Relaxed surfaces of MnNi4Ga3 (R-3m)

Miller indices refer to the conventional cell with roughly a = 4.1 Å, c = 20.0 Å. A slab's termination, or an adsorbate's site, needn't be the most stable one. Unless it was free, the lattice is the bulk crystal's, which may come from another functional.

A (01-18) slab (18 Ga, 6 Mn and 24 Ni atoms, net moment 28.7 μB), relaxed in r2SCAN:
48
Lattice="4.0721 0 0 0 11.5329 0 0 0 24.6051" pbc="T T F"
Ga 0 0.023 7.024
Ga 0 8.709 7.037
Ga 0 2.924 7.13
Mn 0 5.835 7.083
Ni 2.036 1.405 7.308
Ni 2.036 4.23 7.293
Ni 2.036 7.447 7.376
Ni 2.036 10.183 7.364
Ga 2.036 5.784 9.118
Ni 0 1.455 9.19
Ni 0 4.399 9.23
Ni 0 10.143 9.248
Ga 2.036 0.099 9.342
Mn 2.036 2.905 9.262
Ni 0 7.285 9.274
Ga 2.036 8.74 9.309
Ga 0 2.917 11.208
Ga 0 5.792 11.25
Ni 2.036 7.191 11.221
Mn 0 0.096 11.294
Ni 2.036 4.406 11.293
Ga 0 8.744 11.324
Ni 2.036 10.144 11.283
Ni 2.036 1.565 11.378
Ni 0 7.215 13.227
Ga 2.036 0.036 13.281
Ni 0 4.374 13.312
Mn 2.036 8.684 13.311
Ni 0 10.169 13.322
Ni 0 1.589 13.384
Ga 2.036 2.988 13.356
Ga 2.036 5.863 13.397
Ga 0 0.04 15.296
Ni 2.036 1.495 15.331
Mn 0 5.875 15.343
Ga 0 8.681 15.263
Ni 2.036 4.381 15.375
Ni 2.036 7.325 15.416
Ni 2.036 10.17 15.357
Ga 0 2.996 15.487
Ni 0 1.333 17.229
Ni 0 10.13 17.241
Ni 0 4.55 17.312
Ni 0 7.375 17.297
Mn 2.036 2.945 17.522
Ga 2.036 5.856 17.476
Ga 2.036 0.071 17.568
Ga 2.036 8.757 17.582

A (11-20) slab (18 Ga, 6 Mn and 24 Ni atoms, net moment 29 μB), relaxed in r2SCAN:
48
Lattice="7.053 0 0 2.351 6.6762 0 0 0 24.4602" pbc="T T F"
Mn 0 0 6.998
Ga 2.29 1.62 7.023
Ga 4.702 3.338 7.001
Ga 7.114 5.056 7.023
Ni 4.621 0.869 7.214
Ni 4.783 5.807 7.214
Ni 7.052 2.587 7.3
Ni 2.352 4.09 7.3
Ni 1.152 0.862 9.148
Ni 8.252 5.815 9.148
Mn 3.527 0 9.182
Ga 5.85 1.611 9.152
Ni 3.512 2.529 9.226
Ga 1.176 3.338 9.227
Ni 5.892 4.147 9.226
Ga 3.554 5.065 9.152
Mn 0 0 11.208
Ni 4.705 0.899 11.204
Ga 2.338 1.583 11.205
Ni 7.047 2.544 11.219
Ga 4.702 3.338 11.218
Ni 2.357 4.132 11.219
Ga 7.066 5.093 11.205
Ni 4.699 5.777 11.204
Ni 3.52 2.544 13.241
Ga 1.176 3.338 13.242
Ni 5.884 4.132 13.241
Mn 3.527 0 13.253
Ni 1.179 0.899 13.256
Ga 5.864 1.583 13.255
Ga 3.54 5.093 13.255
Ni 8.226 5.777 13.256
Ni 7.038 2.529 15.235
Ga 4.702 3.338 15.233
Ni 2.366 4.147 15.235
Mn 0 0 15.278
Ni 4.678 0.862 15.312
Ga 2.324 1.611 15.308
Ga 7.08 5.065 15.308
Ni 4.726 5.815 15.312
Ni 1.094 0.869 17.247
Ni 3.525 2.587 17.16
Ni 5.879 4.09 17.16
Ni 8.31 5.807 17.247
Ga 5.817 1.62 17.437
Ga 3.587 5.056 17.437
Mn 3.527 0 17.462
Ga 1.176 3.338 17.46

A (0001) slab (12 Ga, 4 Mn and 16 Ni atoms, net moment 18.3 μB), relaxed in r2SCAN with the first 10 atoms held:
32
Lattice="4.0721 0 0 0 7.053 0 0 0 27.6324" pbc="T T F"
Ni 0 0 12.147
Ni 2.036 3.527 12.147
Ga 2.036 1.176 12.858
Ga 0 4.702 12.858
Ni 0 2.351 13.816
Ni 2.036 5.878 13.816
Ga 0 0 14.599
Ga 2.036 3.527 14.599
Ni 2.036 1.176 15.382
Ni 0 4.702 15.382
Ni 0 7.029 7.505
Ga 2.036 1.206 7.795
Ga 0 4.664 7.852
Ni 0 2.328 8.735
Ni 2.036 5.882 8.748
Ga 2.036 3.509 9.545
Ga 0 -0.001 9.771
Ni 0 4.659 10.341
Ni 2.036 1.208 10.405
Mn 2.036 5.859 11.243
Mn 0 2.36 11.263
Ga 0 2.361 16.345
Ga 2.036 5.875 16.322
Ni 0 7.024 17.036
Ni 2.036 3.564 17.052
Mn 2.036 1.185 17.844
Mn 0 4.706 18.081
Ni 0 2.328 18.793
Ni 2.036 5.917 18.752
Ga 2.036 3.545 19.514
Ga 0 7.026 19.584
Ni 2.036 1.202 20.096

A (01-15) slab (24 Ga, 8 Mn and 32 Ni atoms, net moment 38.4 μB), relaxed in r2SCAN:
64
Lattice="4.0721 0 0 0 17.7896 0 0 0 24.8677" pbc="T T F"
Mn 0 17.708 7.164
Ni 0 7.312 7.692
Ni 2.036 16.272 7.682
Ga 2.036 6.059 7.798
Ga 0 14.967 7.773
Ga 2.036 3.26 8.276
Ni 0 4.638 8.264
Ga 0 12.172 8.318
Ni 2.036 13.573 8.292
Ni 0 1.996 8.869
Ga 0 9.414 8.883
Ni 2.036 10.919 8.917
Ga 2.036 0.536 8.954
Ni 2.036 8.107 9.291
Ni 0 16.956 9.505
Mn 0 6.593 9.823
Mn 2.036 15.469 9.873
Ni 2.036 5.117 10.118
Ni 0 14.023 10.119
Ga 0 3.848 10.524
Ga 2.036 12.702 10.54
Ni 2.036 2.343 10.759
Ni 0 11.171 10.785
Ga 0 0.966 11.099
Ga 2.036 9.801 11.053
Ni 0 8.494 11.495
Ni 2.036 17.404 11.463
Ga 2.036 7.04 11.636
Ga 0 15.889 11.731
Ni 0 5.754 12.161
Ni 2.036 14.569 12.179
Mn 2.036 4.265 12.441
Mn 0 13.098 12.427
Ni 0 2.795 12.689
Ni 2.036 11.609 12.706
Ga 2.036 1.474 13.137
Ga 0 10.324 13.232
Ni 2.036 8.869 13.373
Ni 0 17.749 13.405
Ga 0 7.562 13.815
Ga 2.036 16.398 13.769
Ni 2.036 6.192 14.083
Ni 0 15.02 14.108
Ga 0 4.661 14.327
Ga 2.036 13.515 14.343
Ni 2.036 3.34 14.748
Ni 0 12.246 14.75
Mn 0 1.894 14.995
Mn 2.036 10.77 15.045
Ni 2.036 0.407 15.362
Ni 0 9.257 15.576
Ga 0 16.827 15.914
Ni 0 6.445 15.95
Ga 2.036 7.949 15.984
Ni 2.036 15.367 15.998
Ga 2.036 5.192 16.549
Ni 0 3.791 16.576
Ni 2.036 12.725 16.604
Ga 0 14.104 16.592
Ga 2.036 2.397 17.095
Ga 0 11.304 17.07
Ni 0 1.092 17.186
Ni 2.036 10.051 17.176
Mn 2.036 17.445 17.704
